Relaxed point defects in SbNbO5 (Cc)

Each is one defect in a periodic cell, named by the atoms that it adds and removes. Nearby atoms may have rearranged, and its site needn't be the most stable one. Unless it was free, the lattice is the bulk crystal's, which may come from another functional.

One O vacancy (Nb12O59Sb12), relaxed in r2SCAN:
83
Lattice="4.4361 -8.8239 5.3591 4.4361 8.8239 5.3591 5.7377 0 22.0106" pbc="T T T"
O 2.168 2.302 3.933
Nb 3.325 0.947 4.32
O 1.867 -0.738 4.775
O 3.102 0.799 6.161
Nb 2.327 -0.81 6.904
O 4.148 4.301 6.863
O 4.039 -1.569 7.005
O 4.931 -5.475 7.561
O 5.047 0.892 7.742
O 4.985 6.769 7.758
O 6.278 -0.796 9.015
O 6.367 5.111 8.997
Nb 7.527 -2.281 9.266
Sb 5.011 -5.245 9.44
O 3.205 1.559 9.556
Sb 4.999 0.657 9.687
Sb 5.125 6.598 9.698
O 6.11 2.199 9.98
O 6.04 -3.768 10.055
O 3.988 -0.768 10.602
O 7.571 -2.278 11.118
O 7.504 3.753 11.107
O 5.541 0.7 11.796
O 8.305 1.156 11.82
O 5.719 6.426 11.818
Nb 6.821 2.219 12.011
O 5.876 -5.38 12.145
Nb 6.86 -3.779 12.189
Sb 4.292 -0.676 12.543
O 5.501 -2.152 12.833
O 5.306 3.608 12.762
O 6.786 2.139 13.934
O 6.823 -3.665 14.068
O 6.538 7.922 14.15
O 4.85 -0.623 14.644
O 7.691 4.522 14.715
Nb 6.025 3.657 14.823
Nb 6.136 -2.119 14.946
O 7.808 -1.261 15.047
O 8.518 -3.678 15.869
O 8.596 2.295 15.937
O 5.984 3.767 16.725
O 5.955 -2.12 16.823
O 6.956 1.422 17.749
O 6.864 -4.487 17.791
Sb 8.655 -3.664 17.795
Sb 8.75 2.287 17.884
O 9.722 0.648 18.234
O 7.842 -2.031 18.551
O 7.82 3.816 18.643
O 9.139 -3.664 19.892
O 9.172 2.244 20.03
Nb 10.416 0.74 20.345
O 6.023 -1.344 20.392
Sb 7.779 -2.227 20.453
Sb 7.866 3.788 20.59
O 9.089 -6.624 20.936
O 8.978 5.338 20.896
O 8.857 -0.873 21.229
O 6.669 2.431 21.344
O 7.008 -3.499 21.651
O 10.286 0.7 22.203
O 8.517 3.634 22.554
Nb 9.709 -6.597 23.009
Nb 9.598 5.155 23.026
Nb 9.821 -0.961 23.166
Sb 7.079 1.843 23.176
O 8.809 -2.496 23.321
O 11.491 -1.733 23.399
O 8.278 -5.188 23.772
O 12.095 0.754 24.11
O 9.237 -0.118 24.704
O 9.516 -6.805 24.886
O 9.485 5.027 24.954
O 10.508 -4.15 25.757
Nb 8.987 -5.231 25.861
Sb 12.331 0.707 26.04
O 10.71 1.832 26.213
O 11.099 -0.624 26.887
O 12.967 0.584 28.04
Sb 11.517 -0.654 28.843
Sb 11.63 5.231 28.952
O 12.6 -2.224 29.08
